Relaxed point defects in MgGaAlO4 (P4122)

Each is one defect in a periodic cell, named by the atoms that it adds and removes. Nearby atoms may have rearranged, and its site needn't be the most stable one. Unless it was free, the lattice is the bulk crystal's, which may come from another functional.

One Mg vacancy (Al40Ga40Mg39O160, charge -2), relaxed in r2SCAN:
279
Lattice="5.7693 11.5385 -8.1071 5.7693 11.5385 8.1071 11.5385 -5.7693 -8.1071" pbc="T T T"
Mg 15.978 5.801 -14.286
O 17.184 7.317 -14.003
O 15.785 2.967 -12.282
O 15.767 8.772 -12.27
Al 14.436 4.356 -12.18
O 13.071 5.668 -12.184
Mg 17.309 10.097 -12.169
O 15.783 5.65 -12.146
O 13.058 8.743 -12.038
Ga 15.86 7.241 -11.189
O 14.338 4.247 -10.261
O 14.328 10.024 -10.252
O 11.654 1.541 -10.154
O 11.649 7.3 -10.152
O 17.421 7.302 -10.152
Mg 12.973 -0.006 -10.128
Al 12.975 2.891 -10.139
O 11.652 4.249 -10.12
Mg 12.982 5.78 -10.145
Al 12.968 8.66 -10.142
Al 18.743 8.656 -10.135
O 11.637 10.009 -10.111
O 17.421 10.014 -10.111
Mg 18.742 11.542 -10.133
O 14.337 1.534 -10.011
O 14.347 7.304 -10.02
O 20.105 13.065 -10.013
Ga 10.079 4.312 -9.122
Ga 15.842 4.309 -9.126
Ga 10.047 10.104 -9.113
Ga 15.841 10.08 -9.127
O 13.065 2.806 -8.234
O 7.293 8.545 -8.228
O 13.066 8.572 -8.235
O 18.84 14.344 -8.232
O 10.009 0.126 -8.132
O 13.067 0.125 -8.083
Mg 11.538 1.433 -8.11
Al 14.419 1.426 -8.108
O 10.009 5.885 -8.125
O 13.067 5.885 -8.097
O 15.777 5.882 -8.125
Al 8.65 7.207 -8.108
Mg 11.536 7.214 -8.112
Al 14.425 7.207 -8.119
Mg 17.308 7.207 -8.107
O 7.386 11.58 -8.077
O 10.034 11.664 -8.116
O 13.071 11.66 -8.091
O 15.781 11.658 -8.129
O 18.84 11.654 -8.088
Mg 11.526 12.982 -8.107
Al 14.424 12.976 -8.109
Mg 17.315 12.983 -8.107
Al 20.198 12.976 -8.107
O 10.01 2.807 -7.985
O 15.778 2.8 -7.986
O 10.006 8.573 -7.985
O 15.781 8.573 -7.986
O 15.783 14.344 -7.986
O 21.554 14.317 -7.988
Ga 12.998 -1.487 -7.11
Ga 7.232 4.299 -7.092
Ga 12.998 4.311 -7.099
Ga 7.241 10.08 -7.097
Ga 12.998 10.084 -7.101
Ga 18.775 10.078 -7.09
Ga 18.801 15.874 -7.103
O 8.738 1.535 -6.202
O 14.509 1.531 -6.204
O 8.74 7.292 -6.201
O 14.503 7.303 -6.213
O 8.756 13.073 -6.179
O 14.517 13.076 -6.206
O 20.281 13.064 -6.203
Al 10.173 -2.911 -6.136
O 11.438 -1.504 -6.092
Mg 10.103 -0.007 -6.088
O 11.423 1.538 -6.066
Al 10.105 2.886 -6.081
O 11.424 4.245 -6.101
Mg 10.103 5.774 -6.082
Mg 15.869 5.775 -6.079
O 5.659 7.286 -6.061
O 11.426 7.302 -6.068
O 17.195 7.304 -6.062
Al 4.343 8.66 -6.086
Al 10.105 8.659 -6.08
Al 15.874 8.66 -6.081
O 5.677 9.978 -6.087
O 11.431 10.01 -6.097
O 17.196 10.017 -6.104
Mg 10.098 11.543 -6.089
Mg 15.878 11.545 -6.084
O 11.437 13.074 -6.055
O 17.201 13.076 -6.067
Al 10.102 14.426 -6.083
Al 15.888 14.432 -6.083
O 11.435 15.785 -6.087
O 17.209 15.783 -6.104
O 8.739 4.245 -5.956
O 14.503 4.242 -5.965
O 14.506 10.026 -5.97
O 14.516 15.786 -5.959
O 20.294 15.778 -5.958
O 8.737 -1.511 -5.944
O 8.752 9.996 -5.939
Ga 7.232 1.461 -5.063
Ga 12.997 1.46 -5.072
Ga 7.231 7.235 -5.066
Ga 13 7.24 -5.067
Ga 7.235 13.005 -5.066
Ga 13.009 13.007 -5.069
Ga 18.776 13.012 -5.067
Ga 18.803 18.779 -5.091
O 4.246 2.968 -4.172
O 10.008 2.978 -4.177
O 15.775 2.968 -4.184
O 10.017 8.737 -4.171
O 15.76 8.756 -4.198
O 10.024 14.516 -4.168
O 15.788 14.516 -4.178
Mg 5.766 -1.43 -4.051
Al 8.657 -1.433 -4.062
O 7.297 -0.105 -4.062
O 13.07 -0.103 -4.063
Al 8.649 4.341 -4.052
Mg 11.534 4.34 -4.055
Al 14.416 4.341 -4.058
O 7.295 5.659 -4.067
O 13.055 5.661 -4.079
O 15.753 5.655 -4.052
Mg 5.775 10.116 -4.061
Al 8.659 10.108 -4.05
Mg 11.542 10.109 -4.056
Al 14.425 10.111 -4.056
O 7.321 11.421 -4.055
O 13.071 11.435 -4.073
O 18.835 11.442 -4.074
Al 8.655 15.878 -4.052
Mg 11.541 15.877 -4.051
Al 14.43 15.88 -4.055
Mg 17.318 15.884 -4.061
O 13.073 17.197 -4.071
O 10.011 -0.097 -4.033
Mg 5.762 4.333 -4.046
O 4.241 5.659 -4.04
O 10.001 5.662 -4.038
Mg 17.307 10.1 -4.046
O 10.018 11.428 -4.032
O 15.778 11.44 -4.048
O 10.013 17.201 -4.033
O 15.781 17.202 -4.037
O 7.297 2.975 -3.93
O 13.055 2.969 -3.941
O 7.3 8.734 -3.921
O 13.058 8.748 -3.938
O 7.319 14.522 -3.91
O 13.074 14.514 -3.929
O 18.84 14.52 -3.933
Ga 4.273 1.465 -3.013
Ga 10.073 1.47 -3.039
Ga 4.303 7.231 -3.043
Ga 10.071 7.234 -3.036
Ga 15.841 7.239 -3.042
Ga 10.077 13.004 -3.041
Ga 15.851 13.003 -3.041
Ga 10.076 18.776 -3.039
Ga 15.844 18.781 -3.042
O 14.322 4.229 -2.17
O 2.799 4.257 -2.161
O 17.431 7.316 -2.21
O 14.335 10.022 -2.161
O 14.341 15.782 -2.151
O 8.565 4.247 -2.147
O 8.572 10.006 -2.142
O 8.574 15.788 -2.139
Mg 7.191 0.004 -2.025
O 5.877 1.537 -2.047
O 11.649 1.536 -2.042
Al 7.19 2.888 -2.025
Al 12.972 2.891 -2.03
O 5.873 4.243 -2.003
O 11.642 4.242 -2.016
Mg 7.195 5.769 -2.022
Mg 12.978 5.775 -2.019
O 5.877 7.3 -2.04
O 11.641 7.302 -2.049
Al 18.672 8.626 -1.969
Al 7.199 8.655 -2.024
Al 12.976 8.658 -2.023
O 5.883 10.009 -2.007
O 11.647 10.016 -2.016
O 17.407 10.035 -2.014
Mg 7.207 11.541 -2.029
Mg 12.98 11.536 -2.026
O 11.653 13.069 -2.042
Al 12.974 14.422 -2.027
O 11.654 15.775 -2.007
Mg 12.976 17.308 -2.026
O 11.651 18.824 -2.046
Al 12.964 20.198 -2.022
O 2.78 1.52 -1.895
O 8.565 1.536 -1.904
O 8.562 7.294 -1.899
O 14.321 7.306 -1.927
O 8.576 13.067 -1.894
O 14.339 13.073 -1.908
O 14.337 18.83 -1.907
Ga 4.279 4.289 -1.007
Ga 10.076 4.316 -1.012
Ga 15.834 4.313 -1.011
Ga 10.082 10.075 -1.01
Ga 15.848 10.052 -0.996
Ga 10.079 15.838 -1.008
O 7.301 2.803 -0.121
O 1.606 2.858 -0.138
O 7.294 8.567 -0.118
O 13.043 8.572 -0.135
O 7.299 14.339 -0.121
O 13.068 14.334 -0.123
Al 2.796 1.431 0.026
O 15.689 5.812 -0.03
O 4.239 5.88 -0.016
O 7.299 5.882 0.021
O 10.006 5.887 -0.015
O 13.042 5.896 0.008
Mg 5.764 7.201 0.001
Al 8.654 7.204 0.005
Mg 11.551 7.214 0.004
Al 14.511 7.202 -0.025
O 7.298 11.648 0.017
O 10.007 11.648 -0.01
O 13.07 11.649 0.017
Al 8.652 12.969 0.011
Mg 11.541 12.965 0.004
Al 14.427 12.963 -0.001
O 10.011 17.411 -0.014
O 13.072 17.408 0.017
Mg 11.539 18.737 0
O 4.264 2.802 0.137
O 10.007 8.569 0.127
O 15.701 8.628 0.139
O 10.014 14.332 0.13
Ga 7.231 4.306 1.017
Ga 7.233 10.078 1.021
Ga 13.024 10.06 1.011
O 8.742 7.297 1.907
O 14.527 7.291 1.897
O 8.73 13.066 1.914
Mg 4.33 5.767 2.026
Mg 10.118 5.776 2.026
O 5.658 7.299 2.043
Al 4.335 8.656 2.025
Al 10.113 8.661 2.032
O 5.654 10.01 2.007
O 11.432 10.015 2.009
Mg 10.101 11.54 2.038
O 11.429 13.068 2.046
Al 10.101 14.418 2.039
O 11.429 15.773 2.013
Mg 10.103 17.305 2.029
O 11.43 7.307 2.052
O 8.745 15.784 2.148
O 2.975 4.251 2.161
O 8.74 10.011 2.154
Ga 7.234 7.236 3.042
Ga 7.216 13.009 3.083
O 10.006 8.747 3.933
O 7.294 11.418 4.039
Mg 5.762 10.117 4.062
Al 8.642 10.124 4.073
O 10.009 11.433 4.077
Al 8.647 15.872 4.065
O 7.291 8.737 4.175
O 7.308 14.54 4.165
O 8.552 10.008 5.958
O 5.86 9.978 6.087
Mg 7.099 11.569 6.18

One Al vacancy (Al15Ga16Mg16O64, charge -1, atomic moments summing to 1.7 μB), relaxed in r2SCAN:
111
Lattice="5.7693 5.7693 -8.1071 5.7693 -5.7693 -8.1071 -5.7693 5.7693 -8.1071" pbc="T T T"
Mg 5.763 4.331 -20.266
O 4.239 5.66 -20.266
O 7.298 2.969 -20.145
Ga 4.301 7.226 -19.266
O 2.807 4.273 -18.386
O 5.888 1.53 -18.28
O 2.779 1.561 -18.291
Al 1.469 2.889 -18.206
Al 7.2 2.885 -18.239
O 5.882 4.245 -18.241
O 8.575 1.529 -18.118
O 2.798 7.29 -18.128
Ga 4.299 4.317 -17.234
O 1.395 2.938 -16.38
Mg 5.667 1.458 -16.252
O 7.297 2.794 -16.345
O 1.53 8.53 -16.345
O 7.286 0.119 -16.203
O 10.021 0.119 -16.229
Al 8.653 1.439 -16.216
Mg 0.102 1.46 -16.18
O 1.528 5.894 -16.201
O 4.241 5.894 -16.231
Al 2.885 7.183 -16.216
O 4.373 2.938 -16.052
Ga 1.47 4.316 -15.199
Ga 7.215 4.291 -15.202
Ga 1.454 9.99 -15.164
Mg 4.245 0.026 -14.257
O 8.732 1.529 -14.315
O 2.971 7.29 -14.304
Mg 10.103 0.001 -14.197
O -0.119 1.53 -14.152
O 5.635 1.526 -14.185
Al -1.43 2.885 -14.192
Al 4.298 2.887 -14.225
O -0.113 4.245 -14.19
O 5.675 4.26 -14.167
Mg -1.434 5.762 -14.189
Mg 4.339 5.766 -14.183
O -0.108 7.293 -14.169
Al -1.44 8.649 -14.188
O -0.127 9.989 -14.189
O 2.99 1.561 -14.142
O 2.962 4.273 -14.045
Ga 1.451 1.469 -13.157
Ga 7.204 1.47 -13.199
Ga 1.468 7.226 -13.166
O -1.53 2.969 -12.286
O 4.251 2.994 -12.269
O -1.528 8.75 -12.304
Al 2.887 -1.434 -12.156
Mg 5.762 -1.417 -12.182
Al 8.646 -1.424 -12.171
O 1.518 -0.122 -12.172
O 4.226 -0.109 -12.155
O 7.294 -0.099 -12.195
Mg 0.006 4.33 -12.166
Al 2.893 4.345 -12.154
O -1.518 5.648 -12.152
O 1.531 5.659 -12.166
O 7.287 -2.775 -12.055
Mg 5.776 4.352 -12.143
O 4.245 5.67 -12.13
O 1.528 2.981 -12.022
O 7.292 2.969 -12.045
Ga 4.302 1.468 -11.167
Ga -1.45 7.239 -11.169
O 2.802 -1.529 -10.255
O -2.961 4.217 -10.272
O 5.863 -1.509 -10.159
O 0.107 1.524 -10.156
O 5.874 1.53 -10.159
O 2.809 4.245 -10.247
O 5.902 -4.244 -10.14
Mg 1.434 -0.007 -10.136
Mg 7.199 -0.004 -10.142
Al 1.439 2.88 -10.138
Al 7.201 2.879 -10.143
O 0.127 4.22 -10.136
O 5.899 4.245 -10.105
Mg -4.246 5.796 -10.068
Mg 1.435 5.77 -10.128
O 2.797 1.522 -10.013
Ga -1.453 4.221 -9.16
Ga 4.324 -1.478 -9.123
Ga 4.323 4.314 -9.116
O 1.524 2.793 -8.233
O 1.53 0.105 -8.093
O 4.239 0.105 -8.125
Mg 0.002 1.423 -8.105
Al 2.885 1.424 -8.109
Mg 5.766 1.423 -8.113
O -4.353 5.723 -8.078
O -1.417 5.724 -8.14
O 4.24 -2.975 -7.98
O -1.53 2.761 -7.98
O 4.245 2.793 -7.985
Ga 1.445 4.313 -7.102
O 2.971 1.522 -6.205
O -0.105 1.53 -6.058
Al -1.432 2.879 -6.075
O -0.13 4.245 -6.112
O 2.967 -1.53 -5.962
O 2.96 4.244 -5.971
O -2.808 4.216 -5.946
Ga 1.467 1.469 -5.05
O -1.523 2.969 -4.173
Al 2.883 -1.434 -4.062
O 1.543 -0.109 -4.062
Ga -1.436 1.47 -3.02

One Al vacancy (Al15Ga16Mg16O64, charge +1, atomic moments summing to 1.7 μB), loosely relaxed in r2SCAN:
111
Lattice="5.7693 5.7693 -8.1071 5.7693 -5.7693 -8.1071 -5.7693 5.7693 -8.1071" pbc="T T T"
Mg 4.347 5.792 -22.317
O 4.269 3.01 -20.439
Mg 5.778 4.352 -20.277
O 4.252 5.675 -20.284
O 7.29 2.971 -20.119
Ga 4.298 7.236 -19.276
O 2.809 4.284 -18.407
O 2.806 1.583 -18.321
Al 1.505 2.886 -18.279
O 5.847 1.538 -18.224
Al 7.198 2.898 -18.229
O 5.876 4.253 -18.228
O 8.571 1.538 -18.101
O 2.802 7.295 -18.133
Ga 4.292 4.382 -17.274
O 1.473 2.963 -16.395
O 1.541 8.532 -16.361
O 7.288 2.823 -16.333
O 10.064 0.149 -16.243
O 7.248 0.152 -16.186
Mg 0.068 1.526 -16.205
Mg 5.714 1.536 -16.22
Al 8.657 1.452 -16.215
O 1.53 5.897 -16.213
O 4.239 5.898 -16.217
Al 2.884 7.18 -16.214
O 4.299 2.966 -16.033
Ga 1.477 4.38 -15.155
Ga 1.532 9.915 -15.132
O 8.738 1.538 -14.328
O 2.966 7.295 -14.296
Mg 4.2 0.03 -14.169
O -0.078 1.537 -14.202
O 5.589 1.511 -14.218
Al -1.426 2.897 -14.2
O 5.646 4.232 -14.216
O -0.106 4.253 -14.199
Mg -1.425 5.787 -14.199
Mg 4.338 5.785 -14.165
O -0.09 7.323 -14.178
O -0.076 10.041 -14.249
O 8.748 -1.499 -14.099
O 2.959 1.585 -14.113
Al 4.26 2.885 -14.15
O 2.974 -1.579 -13.981
O 2.96 4.285 -14.022
Ga 7.195 1.466 -13.227
Ga 1.471 7.235 -13.153
Ga 1.43 1.489 -13.103
O -1.521 2.972 -12.309
O 4.271 -2.802 -12.24
Mg 5.771 -1.412 -12.188
Al 8.66 -1.404 -12.2
O 7.292 -0.095 -12.212
O 4.242 3.007 -12.238
O -1.523 5.659 -12.171
O 7.295 -2.763 -12.085
Al 2.89 -1.44 -12.11
O 1.523 -0.11 -12.15
O 4.234 -0.109 -12.112
O 7.267 2.966 -12.084
Mg -0.009 4.352 -12.15
Al 2.876 4.366 -12.121
Mg 5.766 4.355 -12.135
O 1.516 5.677 -12.143
O 4.246 5.674 -12.111
O 1.499 3.01 -11.989
Ga -1.429 7.258 -11.218
Ga 4.286 1.477 -11.135
O -2.977 4.19 -10.342
O 2.792 -1.517 -10.234
Mg 7.199 0.015 -10.158
O 5.874 1.544 -10.162
Al 7.193 2.876 -10.169
O 2.79 4.272 -10.222
Mg -4.205 5.797 -10.156
O 5.949 -4.259 -10.105
O 5.893 -1.537 -10.108
Mg 1.425 0.018 -10.123
O 0.09 1.555 -10.144
Al 1.423 2.906 -10.108
O 0.071 4.275 -10.069
O 5.93 4.288 -10.074
Mg 1.42 5.792 -10.11
O 2.783 1.547 -10.001
Ga -1.538 4.15 -9.188
Ga 4.306 -1.441 -9.118
Ga 4.324 4.33 -9.119
O 1.518 2.815 -8.219
O 1.526 0.132 -8.087
O 4.243 0.13 -8.128
Mg 0.001 1.442 -8.094
Mg 5.767 1.439 -8.122
Al 2.885 1.451 -8.108
O -3.649 5.642 -8.114
O -2.142 5.644 -8.103
O 4.257 -2.95 -7.988
O -1.543 2.764 -7.963
O 4.252 2.815 -7.996
Ga 1.466 -1.437 -7.097
Ga 1.444 4.331 -7.096
O 2.985 1.546 -6.214
O -0.106 1.545 -6.054
Al 4.345 2.904 -6.107
O -0.164 4.291 -6.143
O 2.978 -1.517 -5.98
Al -1.426 2.877 -6.048
Ga 1.482 1.478 -5.081
Al 2.877 -1.441 -4.105
O 1.533 -0.11 -4.106
Ga -1.425 1.468 -2.989

One Al vacancy (Al15Ga16Mg16O64, atomic moments summing to 2.6 μB), relaxed in r2SCAN:
111
Lattice="5.7693 5.7693 -8.1071 5.7693 -5.7693 -8.1071 -5.7693 5.7693 -8.1071" pbc="T T T"
Mg 5.766 4.332 -20.269
O 4.24 5.661 -20.266
O 7.298 2.969 -20.139
Ga 4.301 7.231 -19.269
O 2.805 4.27 -18.394
O 2.803 1.55 -18.28
O 5.881 1.531 -18.269
Al 1.492 2.872 -18.25
Al 7.202 2.881 -18.24
O 5.882 4.243 -18.234
O 8.578 1.528 -18.112
O 2.8 7.291 -18.129
Ga 4.299 4.368 -17.27
O 1.461 2.955 -16.378
Mg 5.666 1.444 -16.252
O 7.282 2.792 -16.343
O 1.531 8.535 -16.347
O 7.276 0.118 -16.201
O 10.031 0.118 -16.231
Mg 0.104 1.444 -16.179
Al 8.653 1.431 -16.217
O 1.531 5.898 -16.206
O 4.238 5.898 -16.227
Al 2.885 7.194 -16.216
O 4.309 2.956 -16.053
Ga 7.228 4.297 -15.209
Ga 1.47 4.367 -15.163
Ga 1.46 9.974 -15.152
O 8.729 1.528 -14.321
O 2.969 7.291 -14.303
Mg 4.238 0.019 -14.236
Mg 10.103 0.001 -14.198
O -0.112 1.531 -14.163
O 5.617 1.527 -14.199
O 2.966 1.55 -14.154
Al -1.433 2.881 -14.192
Al 4.277 2.872 -14.182
O -0.113 4.243 -14.197
O 5.652 4.238 -14.209
Mg -1.436 5.766 -14.192
Mg 4.337 5.775 -14.178
O -0.104 7.295 -14.17
Al -1.437 8.651 -14.192
O -0.123 9.995 -14.194
O 2.964 4.271 -14.038
Ga 7.198 1.467 -13.207
Ga 1.468 7.23 -13.162
Ga 1.436 1.467 -13.135
O 4.254 -2.801 -12.269
O -1.529 2.969 -12.293
O 4.245 2.989 -12.263
O -1.524 8.754 -12.307
Mg 5.766 -1.422 -12.18
Al 8.65 -1.419 -12.184
O 1.519 -0.124 -12.165
O 7.29 -0.102 -12.198
Mg 0.003 4.332 -12.163
O -1.519 5.645 -12.16
O 1.528 5.661 -12.165
O 7.293 -2.78 -12.062
Al 2.886 -1.438 -12.146
O 4.232 -0.115 -12.141
O 7.285 2.968 -12.056
Mg 5.773 4.347 -12.145
Al 2.888 4.35 -12.14
O 4.249 5.667 -12.127
O 1.524 2.984 -12.018
Ga 4.298 1.463 -11.155
Ga -1.436 7.236 -11.19
O -2.964 4.213 -10.283
O 2.8 -1.531 -10.248
O 0.104 1.526 -10.154
O 5.874 1.531 -10.159
O 2.807 4.246 -10.243
O 5.92 -4.242 -10.126
O 5.887 -1.533 -10.117
Mg 1.436 -0.003 -10.133
Mg 7.201 0.005 -10.147
Al 1.436 2.882 -10.132
Al 7.2 2.876 -10.147
O 0.122 4.226 -10.13
O 5.905 4.251 -10.102
Mg -4.238 5.789 -10.088
Mg 1.435 5.771 -10.127
O 2.795 1.525 -10.01
Ga -1.461 4.206 -9.172
Ga 4.311 -1.473 -9.118
Ga 4.321 4.31 -9.116
O 1.524 2.793 -8.231
O 1.528 0.107 -8.092
O 4.241 0.106 -8.126
Mg 0.004 1.43 -8.103
Al 2.885 1.428 -8.109
Mg 5.765 1.429 -8.115
O -4.304 5.723 -8.079
O -1.467 5.724 -8.139
O 4.256 -2.978 -7.982
O -1.531 2.766 -7.978
O 4.245 2.794 -7.986
Ga 1.447 4.31 -7.102
O 2.974 1.525 -6.207
O -0.104 1.531 -6.058
Al -1.431 2.876 -6.071
O -0.135 4.25 -6.116
O 2.968 -1.531 -5.97
O 2.962 4.246 -5.975
O -2.806 4.212 -5.935
Ga 1.471 1.464 -5.062
Al 2.883 -1.438 -4.072
O 1.537 -0.115 -4.076
Ga -1.43 1.467 -3.012

One Ga vacancy (Al16Ga15Mg16O64, charge -1, atomic moments summing to 1.7 μB), loosely relaxed in r2SCAN:
111
Lattice="5.7693 5.7693 -8.1071 5.7693 -5.7693 -8.1071 -5.7693 5.7693 -8.1071" pbc="T T T"
Mg 5.759 4.32 -20.285
O 4.232 5.651 -20.25
O 7.303 2.945 -20.137
O 2.8 4.245 -18.372
O 5.884 1.531 -18.257
Al 7.204 2.881 -18.241
O 5.89 4.245 -18.235
O 2.799 1.528 -18.127
O 8.57 1.522 -18.113
O 2.802 7.295 -18.125
Ga 4.311 4.322 -17.24
O 1.534 2.799 -16.354
O 4.254 0.1 -16.254
O 7.294 2.797 -16.34
O 1.527 8.57 -16.333
O 1.533 0.11 -16.221
O 7.303 0.114 -16.194
O 10.018 0.121 -16.218
Mg 0.02 1.444 -16.235
Al 2.894 1.43 -16.211
Mg 5.767 1.431 -16.213
Al 8.652 1.431 -16.218
O 1.53 5.866 -16.194
O 4.243 5.885 -16.234
Al 2.883 7.196 -16.217
O 4.277 2.82 -16.13
Ga 1.47 4.27 -15.174
Ga 7.217 4.302 -15.206
O 3.107 1.525 -14.413
O -0.278 1.544 -14.28
O 8.725 1.532 -14.316
O 2.975 7.294 -14.316
Mg 4.318 0.004 -14.181
Mg 10.087 -0.026 -14.173
O 5.685 1.529 -14.176
Al 4.32 2.877 -14.188
O -0.126 4.249 -14.217
O 5.657 4.241 -14.203
Mg -1.432 5.774 -14.183
Mg 4.327 5.763 -14.186
O -0.111 7.299 -14.173
Al -1.429 8.649 -14.19
O -0.116 10 -14.21
O 2.981 4.253 -14.069
Ga 7.23 1.466 -13.163
Ga 1.469 7.227 -13.182
O -1.544 2.98 -12.291
O 4.262 2.981 -12.287
O -1.533 8.731 -12.286
Al 2.915 -1.461 -12.155
Mg 5.774 -1.437 -12.165
Al 8.652 -1.433 -12.16
O 7.3 -0.114 -12.178
Al -2.884 4.339 -12.154
Mg 0.023 4.307 -12.165
Al 2.856 4.306 -12.157
Mg 5.762 4.331 -12.158
O 1.53 5.689 -12.175
O 1.546 -0.269 -12.083
O 4.254 -0.128 -12.136
O -1.528 5.655 -12.144
O 4.237 5.651 -12.146
O 7.297 -2.8 -12.041
O 7.295 2.975 -12.036
O 1.529 3.093 -11.945
Ga -1.429 1.471 -11.167
Ga 4.263 1.472 -11.18
Ga -1.456 7.224 -11.143
Ga 4.299 7.215 -11.148
O -2.975 4.239 -10.259
O 5.883 -4.24 -10.166
O 2.811 -1.55 -10.242
O 5.866 1.529 -10.162
Al 1.432 2.892 -10.164
O 2.83 4.279 -10.212
Al 7.207 -2.883 -10.135
O 5.885 -1.531 -10.121
Mg 1.445 0.024 -10.133
Mg 7.202 0.003 -10.135
O 0.103 1.531 -10.127
Al 7.196 2.882 -10.134
O 5.888 4.244 -10.113
O 0.096 4.257 -10.086
Mg 1.435 5.761 -10.138
O 2.805 1.53 -9.993
Ga 4.315 -1.453 -9.123
Ga -1.471 4.294 -9.119
Ga 4.324 4.305 -9.107
O 1.53 2.794 -8.229
O 1.53 0.112 -8.084
O 4.241 0.113 -8.119
Mg 0.001 1.439 -8.11
Al 2.886 1.436 -8.111
Mg 5.772 1.431 -8.111
O 4.222 -2.961 -7.998
O -1.531 2.79 -7.981
O 4.248 2.795 -7.975
Ga -4.299 4.339 -7.081
Ga 1.458 4.303 -7.107
O 2.97 1.525 -6.202
Al 4.304 -2.839 -6.087
O -0.11 1.525 -6.064
Al -1.432 2.882 -6.086
O -0.109 4.236 -6.099
O 2.95 -1.506 -5.956
O -2.791 4.225 -5.956
O 2.96 4.229 -5.955
Ga 1.462 1.461 -5.068
O -1.509 2.953 -4.178
O 1.527 -0.111 -4.07
Mg 1.441 -0.002 -2.028

One Ga vacancy (Al16Ga15Mg16O64, charge +1, atomic moments summing to 1.8 μB), loosely relaxed in r2SCAN:
111
Lattice="5.7693 5.7693 -8.1071 5.7693 -5.7693 -8.1071 -5.7693 5.7693 -8.1071" pbc="T T T"
Mg 5.72 4.293 -20.266
O 4.257 5.681 -20.308
O 7.304 3.019 -20.158
O 2.801 4.259 -18.383
O 5.89 1.555 -18.272
Al 7.2 2.902 -18.248
O 5.887 4.268 -18.245
O 2.792 1.535 -18.125
O 8.581 1.551 -18.125
O 2.795 7.304 -18.135
Ga 4.299 4.327 -17.236
O 1.491 2.786 -16.35
O 4.238 0.113 -16.261
O 7.316 2.82 -16.343
O 1.519 8.582 -16.341
O 1.479 0.145 -16.188
O 7.318 0.131 -16.196
O 10.044 0.146 -16.201
Al 2.878 1.437 -16.209
Mg 5.762 1.445 -16.224
Al 8.649 1.436 -16.24
O 1.514 5.871 -16.192
O 4.232 5.896 -16.241
Al 2.872 7.205 -16.222
O 4.253 2.821 -16.121
Ga 1.465 4.276 -15.191
Ga 7.157 4.341 -15.23
O 3.089 1.527 -14.39
O 8.814 1.553 -14.314
O 2.967 7.312 -14.319
Mg 9.984 -0.091 -14.217
Mg 4.333 0.014 -14.198
O 5.699 1.542 -14.186
Al 4.319 2.89 -14.185
O -0.155 4.146 -14.229
O 5.634 4.254 -14.209
Mg -1.429 5.81 -14.179
Mg 4.312 5.773 -14.197
O -0.11 7.319 -14.173
O -0.124 10.052 -14.196
O 2.959 -1.519 -14.056
O 2.96 4.255 -14.073
Ga 7.233 1.481 -13.166
Ga 1.47 7.248 -13.186
O 1.359 1.009 -12.997
O -1.542 2.958 -12.363
O 4.251 2.985 -12.288
O -1.542 8.736 -12.29
Al 2.966 -1.495 -12.172
Mg 5.784 -1.421 -12.183
Al 8.641 -1.434 -12.168
O 1.517 -0.067 -12.174
O 7.314 -0.098 -12.191
Mg 0.003 4.304 -12.173
Al 2.874 4.324 -12.17
Mg 5.756 4.345 -12.168
O -1.53 5.652 -12.152
O 1.514 5.684 -12.192
O 4.227 5.657 -12.161
O 7.296 -2.784 -12.052
O 4.227 -0.123 -12.147
O 7.301 2.992 -12.049
O 1.529 3.074 -11.957
Ga -1.457 1.48 -11.167
Ga 4.273 1.478 -11.178
Ga 4.299 7.215 -11.185
Ga -1.466 7.226 -11.142
O 2.793 -1.496 -10.282
O -2.972 4.247 -10.267
O 5.885 -4.233 -10.223
Al 7.214 -2.873 -10.162
O 0.097 1.534 -10.156
O 5.865 1.537 -10.169
O 2.816 4.284 -10.229
Mg 1.428 5.776 -10.151
O 5.877 -1.527 -10.134
Mg 1.424 0.029 -10.077
Mg 7.197 0.012 -10.138
Al 1.429 2.899 -10.143
Al 7.191 2.89 -10.141
O 0.099 4.257 -10.109
O 5.885 4.257 -10.119
O 2.793 1.527 -10.007
Ga 4.315 -1.426 -9.142
Ga -1.468 4.307 -9.126
Ga 4.319 4.31 -9.124
Mg 5.752 -4.315 -8.288
O 1.519 2.803 -8.239
O 1.512 0.138 -8.09
O 4.233 0.115 -8.113
Mg 5.767 1.445 -8.121
Mg -0.018 1.458 -8.117
Al 2.876 1.45 -8.108
O 4.265 -2.974 -7.968
O -1.542 2.805 -7.991
O 4.243 2.812 -7.98
Ga -4.309 4.331 -7.094
Ga 1.431 4.305 -7.122
O 2.967 1.536 -6.208
Al 4.119 -2.699 -6.129
O -0.117 1.534 -6.075
Al -1.431 2.888 -6.105
Al 4.326 2.879 -6.086
O -0.122 4.248 -6.11
O 2.885 -1.432 -5.966
O 2.931 4.217 -5.966
Ga 1.453 1.474 -5.077
O -1.503 2.96 -4.193
O 1.517 -0.091 -4.065
Al 2.86 -1.394 -4.037
Mg 1.445 0.003 -2.036
